Relaxed structures from a DFT study of AlF adsorbed on Rh(111)

They can include metastable forms and reference structures, such as a clean host or a free molecule. Learned potentials proposed many of the starting structures, and made any amorphous part.

A slab (AlFRh64), relaxed in rev-vdW-DF2 with the first 32 atoms held:
66
Lattice="10.7803 0 0 -5.3901 9.336 0 0 0 22.5" pbc="T T F"
Rh 0 1.556 6
Rh 2.695 1.556 6
Rh 5.39 1.556 6
Rh 8.085 1.556 6
Rh -1.347 3.89 6
Rh 1.347 3.89 6
Rh 4.043 3.89 6
Rh 6.738 3.89 6
Rh -2.695 6.224 6
Rh 0 6.224 6
Rh 2.695 6.224 6
Rh 5.39 6.224 6
Rh -4.043 8.558 6
Rh -1.348 8.558 6
Rh 1.348 8.558 6
Rh 4.043 8.558 6
Rh 1.347 0.778 8.2
Rh 4.043 0.778 8.2
Rh 6.738 0.778 8.2
Rh 9.433 0.778 8.2
Rh 0 3.112 8.2
Rh 2.695 3.112 8.2
Rh 5.39 3.112 8.2
Rh 8.085 3.112 8.2
Rh -1.347 5.446 8.2
Rh 1.347 5.446 8.2
Rh 4.043 5.446 8.2
Rh 6.738 5.446 8.2
Rh -2.695 7.78 8.2
Rh 0 7.78 8.2
Rh 2.695 7.78 8.2
Rh 5.39 7.78 8.2
Rh 2.696 0.003 10.366
Rh 5.38 0.003 10.363
Rh 8.078 0.003 10.367
Rh 10.777 0.002 10.366
Rh 1.347 2.339 10.364
Rh 4.036 2.336 10.391
Rh 6.729 2.339 10.363
Rh 9.427 2.336 10.37
Rh -0.001 4.667 10.374
Rh 2.689 4.664 10.364
Rh 5.387 4.663 10.366
Rh 8.076 4.667 10.373
Rh -1.353 7.008 10.373
Rh 1.342 7.003 10.371
Rh 4.037 7.002 10.366
Rh 6.732 7.004 10.37
Rh -0.012 1.558 12.535
Rh 8.08 1.562 12.536
Rh -1.359 3.892 12.536
Rh 1.328 3.899 12.54
Rh 6.737 3.897 12.541
Rh -2.702 6.226 12.534
Rh -0.009 6.23 12.536
Rh 2.686 6.231 12.535
Rh 5.382 6.231 12.536
Rh -4.055 8.559 12.536
Rh -1.356 8.552 12.541
Rh 1.339 8.557 12.536
Rh 4.034 8.561 12.528
Rh 2.638 1.534 12.568
Rh 5.432 1.53 12.567
Rh 4.031 3.949 12.569
Al 4.04 2.333 14.43
F 4.038 2.333 16.085
